Relaxed structures from a DFT study of an adlayer of atomic N on Mo/N-terminated β-Mo2N(001)

They can include metastable forms and reference structures, such as a clean host or a free molecule. Learned potentials proposed many of the starting structures, and made any amorphous part.

A slab (Mo72N37), relaxed in rev-vdW-DF2 with the first 72 atoms held:
109
Lattice="12.0037 0 0 -3.0009 9.0027 0 0 0 25" pbc="T T F"
Mo 1.511 1.5 6
Mo 7.512 1.5 6
Mo -1.49 4.501 6
Mo 4.511 4.501 6
Mo 1.51 7.502 6
Mo 7.512 7.502 6
N 0.01 0 6.094
N 6.012 0 6.094
N 3.011 3.001 6.094
N 9.013 3.001 6.094
N 0.01 6.002 6.094
N 6.012 6.002 6.094
Mo 4.511 1.5 6.188
Mo 10.513 1.5 6.188
Mo 1.511 4.501 6.188
Mo 7.512 4.501 6.188
Mo -1.49 7.502 6.188
Mo 4.511 7.502 6.188
Mo 3.011 0 7.997
Mo 9.013 0 7.997
Mo 0.01 3.001 7.997
Mo 6.012 3.001 7.997
Mo 3.011 6.002 7.997
Mo 9.013 6.002 7.997
N 1.511 1.5 8.091
N 7.512 1.5 8.091
N -1.49 4.501 8.091
N 4.511 4.501 8.091
N 1.51 7.502 8.091
N 7.512 7.502 8.091
Mo 0.01 0 8.185
Mo 6.012 0 8.185
Mo 3.011 3.001 8.185
Mo 9.013 3.001 8.185
Mo 0.01 6.002 8.185
Mo 6.012 6.002 8.185
Mo 4.511 1.5 9.993
Mo 10.513 1.5 9.993
Mo 1.511 4.501 9.993
Mo 7.512 4.501 9.993
Mo -1.49 7.502 9.993
Mo 4.511 7.502 9.993
N 3.011 0 10.088
N 9.013 0 10.088
N 0.01 3.001 10.088
N 6.012 3.001 10.088
N 3.011 6.002 10.088
N 9.013 6.002 10.088
Mo 1.511 1.5 10.182
Mo 7.512 1.5 10.182
Mo -1.49 4.501 10.182
Mo 4.511 4.501 10.182
Mo 1.51 7.502 10.182
Mo 7.512 7.502 10.182
Mo 0.01 0 11.99
Mo 6.012 0 11.99
Mo 3.011 3.001 11.99
Mo 9.013 3.001 11.99
Mo 0.01 6.002 11.99
Mo 6.012 6.002 11.99
N 4.511 1.5 12.084
N 10.513 1.5 12.084
N 1.511 4.501 12.084
N 7.512 4.501 12.084
N -1.49 7.502 12.084
N 4.511 7.502 12.084
Mo 3.011 0 12.178
Mo 9.013 0 12.178
Mo 0.01 3.001 12.178
Mo 6.012 3.001 12.178
Mo 3.011 6.002 12.178
Mo 9.013 6.002 12.178
Mo 1.515 1.501 14.032
N 3.025 3.006 14.047
N 5.998 5.997 14.047
Mo 7.508 7.501 14.031
N 0.011 -0.001 14.073
N 6.012 0 14.062
N 9.01 3.004 14.062
N 0.016 5.996 14.062
Mo 7.522 1.492 14.171
Mo -1.487 4.498 14.176
Mo 4.513 4.501 14.174
Mo 1.506 7.505 14.169
Mo 4.503 1.49 14.257
Mo 10.535 1.476 14.284
Mo 1.5 4.496 14.262
Mo 7.524 4.508 14.26
Mo -1.512 7.526 14.27
Mo 4.516 7.513 14.259
Mo 3 0.014 15.957
Mo 0.03 2.993 15.955
Mo 3.043 3.04 16.047
Mo 6.021 2.99 15.97
Mo 9.018 3.013 16.049
Mo -0.007 6.007 16.049
Mo 3.003 6.011 15.97
Mo 5.978 5.965 16.047
Mo 8.998 6.018 15.95
Mo 6.015 8.986 15.961
Mo 6.002 0.003 16.054
N 1.537 1.523 16.144
N 7.49 7.474 16.144
N 7.518 1.496 16.33
N -1.489 4.503 16.341
N 1.502 7.504 16.331
N 4.512 4.5 16.352
Mo 11.973 0.04 16.536
N 11.874 0.138 18.201

A slab (Mo72N40), relaxed in rev-vdW-DF2 with the first 72 atoms held:
112
Lattice="12.0037 0 0 -3.0009 9.0027 0 0 0 25" pbc="T T F"
Mo 1.511 1.5 6
Mo 7.512 1.5 6
Mo -1.49 4.501 6
Mo 4.511 4.501 6
Mo 1.51 7.502 6
Mo 7.512 7.502 6
N 0.01 0 6.094
N 6.012 0 6.094
N 3.011 3.001 6.094
N 9.013 3.001 6.094
N 0.01 6.002 6.094
N 6.012 6.002 6.094
Mo 4.511 1.5 6.188
Mo 10.513 1.5 6.188
Mo 1.511 4.501 6.188
Mo 7.512 4.501 6.188
Mo -1.49 7.502 6.188
Mo 4.511 7.502 6.188
Mo 3.011 0 7.997
Mo 9.013 0 7.997
Mo 0.01 3.001 7.997
Mo 6.012 3.001 7.997
Mo 3.011 6.002 7.997
Mo 9.013 6.002 7.997
N 1.511 1.5 8.091
N 7.512 1.5 8.091
N -1.49 4.501 8.091
N 4.511 4.501 8.091
N 1.51 7.502 8.091
N 7.512 7.502 8.091
Mo 0.01 0 8.185
Mo 6.012 0 8.185
Mo 3.011 3.001 8.185
Mo 9.013 3.001 8.185
Mo 0.01 6.002 8.185
Mo 6.012 6.002 8.185
Mo 4.511 1.5 9.993
Mo 10.513 1.5 9.993
Mo 1.511 4.501 9.993
Mo 7.512 4.501 9.993
Mo -1.49 7.502 9.993
Mo 4.511 7.502 9.993
N 3.011 0 10.088
N 9.013 0 10.088
N 0.01 3.001 10.088
N 6.012 3.001 10.088
N 3.011 6.002 10.088
N 9.013 6.002 10.088
Mo 1.511 1.5 10.182
Mo 7.512 1.5 10.182
Mo -1.49 4.501 10.182
Mo 4.511 4.501 10.182
Mo 1.51 7.502 10.182
Mo 7.512 7.502 10.182
Mo 0.01 0 11.99
Mo 6.012 0 11.99
Mo 3.011 3.001 11.99
Mo 9.013 3.001 11.99
Mo 0.01 6.002 11.99
Mo 6.012 6.002 11.99
N 4.511 1.5 12.084
N 10.513 1.5 12.084
N 1.511 4.501 12.084
N 7.512 4.501 12.084
N -1.49 7.502 12.084
N 4.511 7.502 12.084
Mo 3.011 0 12.178
Mo 9.013 0 12.178
Mo 0.01 3.001 12.178
Mo 6.012 3.001 12.178
Mo 3.011 6.002 12.178
Mo 9.013 6.002 12.178
N 5.909 0.094 14.078
N 11.922 0.084 14.081
N 2.903 3.097 14.072
N 8.926 3.079 14.068
N -0.082 6.085 14.056
N 5.922 6.079 14.09
Mo 1.474 7.545 14.143
Mo 4.431 1.545 14.218
Mo 7.463 1.547 14.168
Mo 10.45 1.548 14.235
Mo 1.461 1.552 14.162
Mo 7.474 4.532 14.197
Mo 10.473 4.539 14.152
Mo 1.453 4.564 14.221
Mo 4.446 4.566 14.18
Mo -1.532 7.528 14.197
Mo 4.438 7.538 14.217
Mo 7.448 7.574 14.171
Mo 0.171 5.893 16.045
Mo 9.014 6.025 16.006
Mo 3.282 2.929 16.092
Mo 9.189 2.928 16.059
Mo 5.981 3.006 16.082
Mo 6.228 5.881 16.091
Mo -2.819 8.867 16.087
Mo -0.041 8.93 16.091
Mo 3.28 8.941 16.093
Mo 8.971 -0.001 16.183
Mo -0.015 3.028 16.18
Mo 2.986 6.018 16.181
N 1.528 1.524 16.292
N 7.537 1.618 16.345
N -1.528 4.611 16.324
N 1.515 7.543 16.285
N 4.56 1.329 16.373
N 10.601 1.4 16.403
N 1.624 4.373 16.362
N 4.584 4.553 16.373
N 4.609 7.37 16.389
N 7.55 7.504 16.357

A slab (Mo72N40), relaxed in rev-vdW-DF2 with the first 72 atoms held:
112
Lattice="12.0037 0 0 -3.0009 9.0027 0 0 0 25" pbc="T T F"
Mo 1.511 1.5 6
Mo 7.512 1.5 6
Mo -1.49 4.501 6
Mo 4.511 4.501 6
Mo 1.51 7.502 6
Mo 7.512 7.502 6
N 0.01 0 6.094
N 6.012 0 6.094
N 3.011 3.001 6.094
N 9.013 3.001 6.094
N 0.01 6.002 6.094
N 6.012 6.002 6.094
Mo 4.511 1.5 6.188
Mo 10.513 1.5 6.188
Mo 1.511 4.501 6.188
Mo 7.512 4.501 6.188
Mo -1.49 7.502 6.188
Mo 4.511 7.502 6.188
Mo 3.011 0 7.997
Mo 9.013 0 7.997
Mo 0.01 3.001 7.997
Mo 6.012 3.001 7.997
Mo 3.011 6.002 7.997
Mo 9.013 6.002 7.997
N 1.511 1.5 8.091
N 7.512 1.5 8.091
N -1.49 4.501 8.091
N 4.511 4.501 8.091
N 1.51 7.502 8.091
N 7.512 7.502 8.091
Mo 0.01 0 8.185
Mo 6.012 0 8.185
Mo 3.011 3.001 8.185
Mo 9.013 3.001 8.185
Mo 0.01 6.002 8.185
Mo 6.012 6.002 8.185
Mo 4.511 1.5 9.993
Mo 10.513 1.5 9.993
Mo 1.511 4.501 9.993
Mo 7.512 4.501 9.993
Mo -1.49 7.502 9.993
Mo 4.511 7.502 9.993
N 3.011 0 10.088
N 9.013 0 10.088
N 0.01 3.001 10.088
N 6.012 3.001 10.088
N 3.011 6.002 10.088
N 9.013 6.002 10.088
Mo 1.511 1.5 10.182
Mo 7.512 1.5 10.182
Mo -1.49 4.501 10.182
Mo 4.511 4.501 10.182
Mo 1.51 7.502 10.182
Mo 7.512 7.502 10.182
Mo 0.01 0 11.99
Mo 6.012 0 11.99
Mo 3.011 3.001 11.99
Mo 9.013 3.001 11.99
Mo 0.01 6.002 11.99
Mo 6.012 6.002 11.99
N 4.511 1.5 12.084
N 10.513 1.5 12.084
N 1.511 4.501 12.084
N 7.512 4.501 12.084
N -1.49 7.502 12.084
N 4.511 7.502 12.084
Mo 3.011 0 12.178
Mo 9.013 0 12.178
Mo 0.01 3.001 12.178
Mo 6.012 3.001 12.178
Mo 3.011 6.002 12.178
Mo 9.013 6.002 12.178
N 0.001 0.03 14.067
N 6.004 0.031 14.067
N 2.977 3.054 14.083
N 8.979 3.055 14.083
N -0.033 6.063 14.065
N 5.968 6.062 14.065
Mo 1.542 1.501 14.188
Mo 4.481 1.492 14.157
Mo 7.545 1.502 14.188
Mo 10.483 1.492 14.157
Mo 4.465 4.54 14.198
Mo 10.468 4.54 14.198
Mo 1.518 4.58 14.222
Mo 7.519 4.581 14.223
Mo -1.535 7.506 14.208
Mo 1.487 7.547 14.174
Mo 4.467 7.507 14.207
Mo 7.489 7.546 14.174
Mo 0.204 5.884 16.047
Mo 6.205 5.885 16.047
Mo 3.124 0.132 16.081
Mo 9.126 0.132 16.081
Mo 5.856 0.173 16.068
Mo 11.858 0.174 16.068
Mo 3.199 2.848 16.148
Mo 9.201 2.849 16.148
Mo 2.927 5.956 16.093
Mo 8.929 5.957 16.093
Mo -0.056 2.917 16.173
Mo 5.946 2.917 16.173
N 1.526 1.445 16.328
N 7.527 1.445 16.328
N -1.478 4.578 16.347
N 4.524 4.577 16.347
N 1.524 7.537 16.331
N 7.525 7.537 16.331
N 1.576 4.286 16.398
N 7.578 4.287 16.398
N 4.553 1.596 17.022
N 10.555 1.597 17.022

A slab (Mo72N40), relaxed in rev-vdW-DF2 with the first 72 atoms held:
112
Lattice="12.0037 0 0 -3.0009 9.0027 0 0 0 25" pbc="T T F"
Mo 1.511 1.5 6
Mo 7.512 1.5 6
Mo -1.49 4.501 6
Mo 4.511 4.501 6
Mo 1.51 7.502 6
Mo 7.512 7.502 6
N 0.01 0 6.094
N 6.012 0 6.094
N 3.011 3.001 6.094
N 9.013 3.001 6.094
N 0.01 6.002 6.094
N 6.012 6.002 6.094
Mo 4.511 1.5 6.188
Mo 10.513 1.5 6.188
Mo 1.511 4.501 6.188
Mo 7.512 4.501 6.188
Mo -1.49 7.502 6.188
Mo 4.511 7.502 6.188
Mo 3.011 0 7.997
Mo 9.013 0 7.997
Mo 0.01 3.001 7.997
Mo 6.012 3.001 7.997
Mo 3.011 6.002 7.997
Mo 9.013 6.002 7.997
N 1.511 1.5 8.091
N 7.512 1.5 8.091
N -1.49 4.501 8.091
N 4.511 4.501 8.091
N 1.51 7.502 8.091
N 7.512 7.502 8.091
Mo 0.01 0 8.185
Mo 6.012 0 8.185
Mo 3.011 3.001 8.185
Mo 9.013 3.001 8.185
Mo 0.01 6.002 8.185
Mo 6.012 6.002 8.185
Mo 4.511 1.5 9.993
Mo 10.513 1.5 9.993
Mo 1.511 4.501 9.993
Mo 7.512 4.501 9.993
Mo -1.49 7.502 9.993
Mo 4.511 7.502 9.993
N 3.011 0 10.088
N 9.013 0 10.088
N 0.01 3.001 10.088
N 6.012 3.001 10.088
N 3.011 6.002 10.088
N 9.013 6.002 10.088
Mo 1.511 1.5 10.182
Mo 7.512 1.5 10.182
Mo -1.49 4.501 10.182
Mo 4.511 4.501 10.182
Mo 1.51 7.502 10.182
Mo 7.512 7.502 10.182
Mo 0.01 0 11.99
Mo 6.012 0 11.99
Mo 3.011 3.001 11.99
Mo 9.013 3.001 11.99
Mo 0.01 6.002 11.99
Mo 6.012 6.002 11.99
N 4.511 1.5 12.084
N 10.513 1.5 12.084
N 1.511 4.501 12.084
N 7.512 4.501 12.084
N -1.49 7.502 12.084
N 4.511 7.502 12.084
Mo 3.011 0 12.178
Mo 9.013 0 12.178
Mo 0.01 3.001 12.178
Mo 6.012 3.001 12.178
Mo 3.011 6.002 12.178
Mo 9.013 6.002 12.178
N 5.93 0.074 14.085
N 11.932 0.074 14.085
N 2.913 3.086 14.071
N 8.915 3.086 14.071
N -0.068 6.07 14.064
N 5.934 6.07 14.064
Mo 1.467 1.537 14.153
Mo 4.429 1.533 14.215
Mo 7.469 1.537 14.153
Mo 10.43 1.533 14.215
Mo 4.447 4.548 14.178
Mo 10.449 4.548 14.178
Mo 1.453 4.55 14.229
Mo 7.455 4.55 14.229
Mo -1.492 7.546 14.209
Mo 4.51 7.547 14.209
Mo 1.479 7.558 14.168
Mo 7.481 7.558 14.168
Mo 0.186 5.929 16.05
Mo 3.258 2.966 16.098
Mo 9.26 2.966 16.098
Mo 6.187 5.929 16.05
Mo 2.984 5.981 16.093
Mo 8.985 5.981 16.093
Mo -2.802 8.854 16.095
Mo 3.199 8.854 16.095
Mo 0.007 8.983 16.094
Mo 6.009 8.983 16.094
Mo -0.033 3.032 16.166
Mo 5.97 3.032 16.166
N 1.54 1.499 16.273
N 7.542 1.499 16.273
N 1.541 7.51 16.347
N 7.543 7.51 16.348
N 4.633 1.412 16.377
N 10.635 1.412 16.376
N 1.58 4.321 16.421
N 7.582 4.321 16.421
N -1.454 4.634 16.363
N 4.547 4.634 16.363

A slab (Mo72N40), relaxed in rev-vdW-DF2 with the first 72 atoms held:
112
Lattice="12.0037 0 0 -3.0009 9.0027 0 0 0 25" pbc="T T F"
Mo 1.511 1.5 6
Mo 7.512 1.5 6
Mo -1.49 4.501 6
Mo 4.511 4.501 6
Mo 1.51 7.502 6
Mo 7.512 7.502 6
N 0.01 0 6.094
N 6.012 0 6.094
N 3.011 3.001 6.094
N 9.013 3.001 6.094
N 0.01 6.002 6.094
N 6.012 6.002 6.094
Mo 4.511 1.5 6.188
Mo 10.513 1.5 6.188
Mo 1.511 4.501 6.188
Mo 7.512 4.501 6.188
Mo -1.49 7.502 6.188
Mo 4.511 7.502 6.188
Mo 3.011 0 7.997
Mo 9.013 0 7.997
Mo 0.01 3.001 7.997
Mo 6.012 3.001 7.997
Mo 3.011 6.002 7.997
Mo 9.013 6.002 7.997
N 1.511 1.5 8.091
N 7.512 1.5 8.091
N -1.49 4.501 8.091
N 4.511 4.501 8.091
N 1.51 7.502 8.091
N 7.512 7.502 8.091
Mo 0.01 0 8.185
Mo 6.012 0 8.185
Mo 3.011 3.001 8.185
Mo 9.013 3.001 8.185
Mo 0.01 6.002 8.185
Mo 6.012 6.002 8.185
Mo 4.511 1.5 9.993
Mo 10.513 1.5 9.993
Mo 1.511 4.501 9.993
Mo 7.512 4.501 9.993
Mo -1.49 7.502 9.993
Mo 4.511 7.502 9.993
N 3.011 0 10.088
N 9.013 0 10.088
N 0.01 3.001 10.088
N 6.012 3.001 10.088
N 3.011 6.002 10.088
N 9.013 6.002 10.088
Mo 1.511 1.5 10.182
Mo 7.512 1.5 10.182
Mo -1.49 4.501 10.182
Mo 4.511 4.501 10.182
Mo 1.51 7.502 10.182
Mo 7.512 7.502 10.182
Mo 0.01 0 11.99
Mo 6.012 0 11.99
Mo 3.011 3.001 11.99
Mo 9.013 3.001 11.99
Mo 0.01 6.002 11.99
Mo 6.012 6.002 11.99
N 4.511 1.5 12.084
N 10.513 1.5 12.084
N 1.511 4.501 12.084
N 7.512 4.501 12.084
N -1.49 7.502 12.084
N 4.511 7.502 12.084
Mo 3.011 0 12.178
Mo 9.013 0 12.178
Mo 0.01 3.001 12.178
Mo 6.012 3.001 12.178
Mo 3.011 6.002 12.178
Mo 9.013 6.002 12.178
Mo 1.504 1.485 14.127
N 3.014 2.948 14.102
N 9.029 2.979 14.068
N 6.045 5.916 14.07
N 0.032 5.993 14.058
N 3.079 8.945 14.081
N 9.015 8.963 14.051
Mo 4.516 1.473 14.218
Mo 7.543 1.462 14.2
Mo 10.493 1.464 14.153
Mo -1.482 4.497 14.167
Mo 1.542 4.51 14.217
Mo 4.514 4.473 14.188
Mo 7.577 4.504 14.223
Mo 4.514 7.425 14.229
Mo -1.51 7.467 14.22
Mo 1.556 7.477 14.161
Mo 7.54 7.485 14.167
Mo 8.998 5.952 15.992
Mo 5.923 6.186 16.049
Mo 11.875 0.155 16.06
Mo 5.917 0.253 16.116
Mo 5.986 2.921 16.105
Mo 9.244 2.872 16.074
Mo 3.106 3.26 16.128
Mo 0.124 5.962 16.054
Mo -0.032 8.982 16.069
Mo 9.096 0.056 16.199
N 1.524 1.476 16.239
Mo -0.049 2.929 16.169
Mo 3.019 6.037 16.192
N -1.511 4.558 16.321
N 1.514 7.53 16.311
N 7.596 7.464 16.33
N 4.35 1.581 16.442
N 7.572 1.585 16.357
N 4.675 4.58 16.413
N 4.409 7.668 16.372
N 1.469 4.375 16.508
N 10.514 1.459 16.97

A slab (Mo72N42), relaxed in rev-vdW-DF2 with the first 72 atoms held:
114
Lattice="12.0037 0 0 -3.0009 9.0027 0 0 0 25" pbc="T T F"
Mo 1.511 1.5 6
Mo 7.512 1.5 6
Mo -1.49 4.501 6
Mo 4.511 4.501 6
Mo 1.51 7.502 6
Mo 7.512 7.502 6
N 0.01 0 6.094
N 6.012 0 6.094
N 3.011 3.001 6.094
N 9.013 3.001 6.094
N 0.01 6.002 6.094
N 6.012 6.002 6.094
Mo 4.511 1.5 6.188
Mo 10.513 1.5 6.188
Mo 1.511 4.501 6.188
Mo 7.512 4.501 6.188
Mo -1.49 7.502 6.188
Mo 4.511 7.502 6.188
Mo 3.011 0 7.997
Mo 9.013 0 7.997
Mo 0.01 3.001 7.997
Mo 6.012 3.001 7.997
Mo 3.011 6.002 7.997
Mo 9.013 6.002 7.997
N 1.511 1.5 8.091
N 7.512 1.5 8.091
N -1.49 4.501 8.091
N 4.511 4.501 8.091
N 1.51 7.502 8.091
N 7.512 7.502 8.091
Mo 0.01 0 8.185
Mo 6.012 0 8.185
Mo 3.011 3.001 8.185
Mo 9.013 3.001 8.185
Mo 0.01 6.002 8.185
Mo 6.012 6.002 8.185
Mo 4.511 1.5 9.993
Mo 10.513 1.5 9.993
Mo 1.511 4.501 9.993
Mo 7.512 4.501 9.993
Mo -1.49 7.502 9.993
Mo 4.511 7.502 9.993
N 3.011 0 10.088
N 9.013 0 10.088
N 0.01 3.001 10.088
N 6.012 3.001 10.088
N 3.011 6.002 10.088
N 9.013 6.002 10.088
Mo 1.511 1.5 10.182
Mo 7.512 1.5 10.182
Mo -1.49 4.501 10.182
Mo 4.511 4.501 10.182
Mo 1.51 7.502 10.182
Mo 7.512 7.502 10.182
Mo 0.01 0 11.99
Mo 6.012 0 11.99
Mo 3.011 3.001 11.99
Mo 9.013 3.001 11.99
Mo 0.01 6.002 11.99
Mo 6.012 6.002 11.99
N 4.511 1.5 12.084
N 10.513 1.5 12.084
N 1.511 4.501 12.084
N 7.512 4.501 12.084
N -1.49 7.502 12.084
N 4.511 7.502 12.084
Mo 3.011 0 12.178
Mo 9.013 0 12.178
Mo 0.01 3.001 12.178
Mo 6.012 3.001 12.178
Mo 3.011 6.002 12.178
Mo 9.013 6.002 12.178
N 5.894 0.117 14.068
N 11.898 0.118 14.068
N 2.895 3.119 14.069
N 8.896 3.118 14.068
N -0.107 6.119 14.068
N 5.896 6.12 14.068
Mo 7.446 1.55 14.152
Mo 1.461 1.565 14.152
Mo 4.426 1.571 14.21
Mo 10.442 1.582 14.21
Mo 1.439 4.584 14.209
Mo 4.462 4.566 14.152
Mo 7.428 4.572 14.21
Mo 10.447 4.55 14.152
Mo -1.575 7.573 14.21
Mo 1.444 7.551 14.152
Mo 4.44 7.585 14.21
Mo 7.463 7.566 14.153
Mo 9.067 2.707 16.088
Mo 3.301 2.944 16.089
Mo 0.064 5.708 16.088
Mo 6.302 5.945 16.088
Mo 3.065 8.709 16.087
Mo -2.701 8.946 16.089
Mo 9.059 0.112 16.153
Mo 5.898 2.954 16.154
Mo 0.057 3.113 16.153
Mo 8.899 5.955 16.154
Mo 3.057 6.114 16.153
Mo -0.104 8.955 16.154
N 4.565 1.316 16.342
N 10.696 1.447 16.342
N 7.384 1.459 16.289
N 1.551 1.628 16.291
N 7.565 4.317 16.341
N 1.694 4.448 16.341
N 10.384 4.46 16.289
N 4.552 4.629 16.291
N -1.437 7.318 16.342
N 4.694 7.449 16.342
N 1.382 7.46 16.29
N 7.553 7.63 16.291

A slab (Mo72N42), relaxed in rev-vdW-DF2 with the first 72 atoms held:
114
Lattice="12.0037 0 0 -3.0009 9.0027 0 0 0 25" pbc="T T F"
Mo 1.511 1.5 6
Mo 7.512 1.5 6
Mo -1.49 4.501 6
Mo 4.511 4.501 6
Mo 1.51 7.502 6
Mo 7.512 7.502 6
N 0.01 0 6.094
N 6.012 0 6.094
N 3.011 3.001 6.094
N 9.013 3.001 6.094
N 0.01 6.002 6.094
N 6.012 6.002 6.094
Mo 4.511 1.5 6.188
Mo 10.513 1.5 6.188
Mo 1.511 4.501 6.188
Mo 7.512 4.501 6.188
Mo -1.49 7.502 6.188
Mo 4.511 7.502 6.188
Mo 3.011 0 7.997
Mo 9.013 0 7.997
Mo 0.01 3.001 7.997
Mo 6.012 3.001 7.997
Mo 3.011 6.002 7.997
Mo 9.013 6.002 7.997
N 1.511 1.5 8.091
N 7.512 1.5 8.091
N -1.49 4.501 8.091
N 4.511 4.501 8.091
N 1.51 7.502 8.091
N 7.512 7.502 8.091
Mo 0.01 0 8.185
Mo 6.012 0 8.185
Mo 3.011 3.001 8.185
Mo 9.013 3.001 8.185
Mo 0.01 6.002 8.185
Mo 6.012 6.002 8.185
Mo 4.511 1.5 9.993
Mo 10.513 1.5 9.993
Mo 1.511 4.501 9.993
Mo 7.512 4.501 9.993
Mo -1.49 7.502 9.993
Mo 4.511 7.502 9.993
N 3.011 0 10.088
N 9.013 0 10.088
N 0.01 3.001 10.088
N 6.012 3.001 10.088
N 3.011 6.002 10.088
N 9.013 6.002 10.088
Mo 1.511 1.5 10.182
Mo 7.512 1.5 10.182
Mo -1.49 4.501 10.182
Mo 4.511 4.501 10.182
Mo 1.51 7.502 10.182
Mo 7.512 7.502 10.182
Mo 0.01 0 11.99
Mo 6.012 0 11.99
Mo 3.011 3.001 11.99
Mo 9.013 3.001 11.99
Mo 0.01 6.002 11.99
Mo 6.012 6.002 11.99
N 4.511 1.5 12.084
N 10.513 1.5 12.084
N 1.511 4.501 12.084
N 7.512 4.501 12.084
N -1.49 7.502 12.084
N 4.511 7.502 12.084
Mo 3.011 0 12.178
Mo 9.013 0 12.178
Mo 0.01 3.001 12.178
Mo 6.012 3.001 12.178
Mo 3.011 6.002 12.178
Mo 9.013 6.002 12.178
N 3.118 2.878 14.07
N 9.119 2.878 14.069
N 0.117 5.879 14.07
N 6.119 5.879 14.07
N -2.884 8.88 14.07
N 3.118 8.88 14.07
Mo 1.566 1.45 14.158
Mo 4.56 1.399 14.211
Mo 7.568 1.449 14.158
Mo 10.562 1.399 14.211
Mo 1.559 4.401 14.211
Mo 7.561 4.401 14.211
Mo -1.435 4.45 14.158
Mo 4.567 4.451 14.157
Mo -1.442 7.402 14.211
Mo 4.56 7.402 14.211
Mo 1.566 7.452 14.157
Mo 7.568 7.451 14.158
Mo -0.041 0.296 16.085
Mo 5.961 0.297 16.085
Mo 2.959 3.297 16.085
Mo 8.962 3.298 16.085
Mo -0.041 6.299 16.085
Mo 5.961 6.298 16.085
Mo 0.015 2.978 16.168
Mo 6.016 2.978 16.168
Mo 3.016 5.979 16.168
Mo 9.017 5.979 16.168
Mo 0.014 8.98 16.168
Mo 6.017 8.98 16.168
N 1.619 1.562 16.307
N 4.381 1.609 16.349
N 7.622 1.562 16.306
N -1.381 4.563 16.306
N 1.38 4.61 16.35
N 4.62 4.562 16.306
N 1.62 7.564 16.306
N 4.381 7.611 16.35
N 7.621 7.563 16.307
N 10.383 1.609 16.35
N 7.382 4.609 16.35
N -1.621 7.61 16.35

A slab (Mo72N46), relaxed in rev-vdW-DF2 with the first 72 atoms held:
118
Lattice="12.0037 0 0 -3.0009 9.0027 0 0 0 25" pbc="T T F"
Mo 1.511 1.5 6
Mo 7.512 1.5 6
Mo -1.49 4.501 6
Mo 4.511 4.501 6
Mo 1.51 7.502 6
Mo 7.512 7.502 6
N 0.01 0 6.094
N 6.012 0 6.094
N 3.011 3.001 6.094
N 9.013 3.001 6.094
N 0.01 6.002 6.094
N 6.012 6.002 6.094
Mo 4.511 1.5 6.188
Mo 10.513 1.5 6.188
Mo 1.511 4.501 6.188
Mo 7.512 4.501 6.188
Mo -1.49 7.502 6.188
Mo 4.511 7.502 6.188
Mo 3.011 0 7.997
Mo 9.013 0 7.997
Mo 0.01 3.001 7.997
Mo 6.012 3.001 7.997
Mo 3.011 6.002 7.997
Mo 9.013 6.002 7.997
N 1.511 1.5 8.091
N 7.512 1.5 8.091
N -1.49 4.501 8.091
N 4.511 4.501 8.091
N 1.51 7.502 8.091
N 7.512 7.502 8.091
Mo 0.01 0 8.185
Mo 6.012 0 8.185
Mo 3.011 3.001 8.185
Mo 9.013 3.001 8.185
Mo 0.01 6.002 8.185
Mo 6.012 6.002 8.185
Mo 4.511 1.5 9.993
Mo 10.513 1.5 9.993
Mo 1.511 4.501 9.993
Mo 7.512 4.501 9.993
Mo -1.49 7.502 9.993
Mo 4.511 7.502 9.993
N 3.011 0 10.088
N 9.013 0 10.088
N 0.01 3.001 10.088
N 6.012 3.001 10.088
N 3.011 6.002 10.088
N 9.013 6.002 10.088
Mo 1.511 1.5 10.182
Mo 7.512 1.5 10.182
Mo -1.49 4.501 10.182
Mo 4.511 4.501 10.182
Mo 1.51 7.502 10.182
Mo 7.512 7.502 10.182
Mo 0.01 0 11.99
Mo 6.012 0 11.99
Mo 3.011 3.001 11.99
Mo 9.013 3.001 11.99
Mo 0.01 6.002 11.99
Mo 6.012 6.002 11.99
N 4.511 1.5 12.084
N 10.513 1.5 12.084
N 1.511 4.501 12.084
N 7.512 4.501 12.084
N -1.49 7.502 12.084
N 4.511 7.502 12.084
Mo 3.011 0 12.178
Mo 9.013 0 12.178
Mo 0.01 3.001 12.178
Mo 6.012 3.001 12.178
Mo 3.011 6.002 12.178
Mo 9.013 6.002 12.178
Mo -1.5 4.512 14.044
Mo 4.502 4.512 14.044
N 5.932 0.091 14.074
N 11.934 0.091 14.074
Mo 1.492 1.526 14.079
Mo 7.494 1.526 14.079
Mo 4.355 1.554 14.123
Mo 10.357 1.554 14.123
N 2.953 3.066 14.132
N 8.955 3.066 14.132
Mo 1.451 4.518 14.14
Mo 7.453 4.519 14.139
N -0.042 6.033 14.106
N 5.96 6.033 14.106
Mo -1.526 7.539 14.246
Mo 1.456 7.53 14.204
Mo 4.476 7.539 14.246
Mo 7.457 7.53 14.204
Mo 2.982 0.03 16.103
Mo 8.984 0.03 16.103
Mo -0.036 3.046 16.09
Mo 5.965 3.046 16.09
Mo 2.993 6.012 16.12
Mo 8.994 6.012 16.12
Mo 3.03 8.702 16.101
Mo 9.031 8.702 16.101
N 1.428 1.469 16.172
N 4.54 1.453 16.208
N 7.43 1.469 16.172
N 10.542 1.453 16.208
N 1.541 4.45 16.236
N 7.543 4.45 16.236
N 4.428 4.46 16.173
N 10.43 4.46 16.173
N -1.36 7.389 16.326
N 1.37 7.423 16.3
N 4.642 7.39 16.326
N 7.372 7.423 16.3
Mo 3.002 2.885 16.849
Mo 9.003 2.884 16.849
Mo -0.01 5.792 16.933
Mo 5.992 5.792 16.933
N 3 2.887 18.493
N 9.002 2.887 18.493
N -0.023 5.756 18.576
N 5.978 5.756 18.576
